Relaxed surfaces of SrPt3O6 (Cmmm)

Miller indices refer to the conventional cell with roughly a = 7.3 Å, b = 10.4 Å, c = 3.2 Å. A slab's termination, or an adsorbate's site, needn't be the most stable one. Unless it was free, the lattice is the bulk crystal's, which may come from another functional.

A (021) slab (24 O, 12 Pt and 4 Sr atoms), relaxed in r2SCAN:
40
Lattice="7.1374 0 0 -3.3705 6.2914 0 0 0 25.1104" pbc="T T F"
O 1.69 1.563 7.878
O 3.187 4.064 7.878
O 0.362 4.057 8.005
Sr -1.695 5.288 8.065
Pt -0.003 2.204 8.545
Pt 3.402 2.237 8.549
Pt 1.822 5.253 8.545
O 6.772 0.219 8.721
O 3.684 0.334 9.18
O 5.212 2.887 9.18
O 0.132 2.47 10.601
O -1.277 5.038 10.597
O 1.652 5.009 10.601
Sr -3.308 6.254 11.103
Pt -1.675 3.148 11.179
Pt 1.905 3.133 11.206
Pt 0.201 6.281 11.179
O 5.112 1.213 11.641
O 2.15 1.271 11.89
O 3.662 3.795 11.89
O -1.37 3.379 13.221
O 0.141 5.903 13.221
O -2.82 5.962 13.469
Pt 2.09 0.894 13.931
Pt 0.387 4.042 13.904
Pt 3.966 4.027 13.931
Sr 5.6 0.921 14.007
O 3.569 2.137 14.514
O 0.639 2.166 14.51
O 2.16 4.705 14.51
O 1.978 0.55 15.931
O 4.216 4.288 15.931
O 6.028 0.664 16.39
Pt 0.469 1.922 16.565
Pt -1.111 4.938 16.561
Pt 2.294 4.97 16.565
Sr 3.986 1.887 17.045
O 1.93 3.118 17.106
O -0.896 3.111 17.232
O 0.601 5.612 17.232

A (021) slab (24 O, 12 Pt and 4 Sr atoms), relaxed in r2SCAN:
40
Lattice="7.1374 0 0 -3.3705 6.2914 0 0 0 25.1104" pbc="T T F"
O 1.694 1.589 7.822
O 3.166 4.047 7.822
O 0.353 4.062 7.936
Sr -1.719 5.303 8.075
Pt -0.027 2.215 8.463
Pt 3.388 2.245 8.538
Pt 1.801 5.269 8.463
O 6.729 0.244 8.729
O 3.711 0.354 9.173
O 5.208 2.853 9.173
O 0.129 2.476 10.638
O -1.275 5.037 10.589
O 1.646 5.008 10.638
Sr -3.321 6.261 11.1
Pt -1.674 3.146 11.18
Pt 1.879 3.148 11.243
Pt 0.203 6.282 11.18
O 5.103 1.218 11.653
O 2.151 1.279 11.901
O 3.655 3.792 11.901
O -1.364 3.383 13.209
O 0.141 5.896 13.209
O -2.812 5.957 13.457
Pt 2.088 0.893 13.931
Pt 0.412 4.026 13.867
Pt 3.966 4.029 13.931
Sr 5.612 0.913 14.011
O 3.567 2.138 14.521
O 0.646 2.166 14.473
O 2.162 4.699 14.473
O 1.951 0.53 15.937
O 4.221 4.322 15.937
O 6.07 0.639 16.381
Pt 0.49 1.906 16.648
Pt -1.096 4.93 16.572
Pt 2.318 4.96 16.648
Sr 4.01 1.872 17.036
O 1.939 3.112 17.175
O -0.875 3.127 17.289
O 0.597 5.586 17.289

A (001) slab (24 O, 12 Pt and 4 Sr atoms), relaxed in r2SCAN with the first 20 atoms held:
40
Lattice="6.357 0 0 -2.1278 5.9903 0 0 0 26.7578" pbc="T T F"
Pt 3.178 0 10.945
O 4.896 1.031 10.945
Pt -1.064 2.995 10.945
O -0.667 4.959 10.945
Sr 0 0 12.568
O 2.386 1.001 12.568
O 0.144 2.584 12.568
Pt 2.115 2.995 12.568
O 4.085 3.407 12.568
O 1.843 4.99 12.568
Pt 3.178 0 14.19
O 4.896 1.031 14.19
Pt -1.064 2.995 14.19
O -0.667 4.959 14.19
Sr 0 0 15.813
O 2.386 1.001 15.813
O 0.144 2.584 15.813
Pt 2.115 2.995 15.813
O 4.085 3.407 15.813
O 1.843 4.99 15.813
O 4.703 1.168 7.43
O -0.474 4.823 7.43
Pt 3.178 0 7.541
Pt -1.064 2.995 7.541
Sr 0 0 8.982
O 2.336 1.025 9.488
O 0.184 2.544 9.488
O 4.046 3.446 9.488
O 1.893 4.966 9.488
Pt 2.115 2.995 9.591
Pt 3.178 0 17.452
O 4.928 1.009 17.519
Pt -1.064 2.995 17.452
O -0.698 4.981 17.519
Pt 2.115 2.995 18.693
O 2.38 1.071 18.905
O 0.213 2.601 18.905
O 4.017 3.389 18.905
O 1.849 4.919 18.905
Sr 0 0 19.276
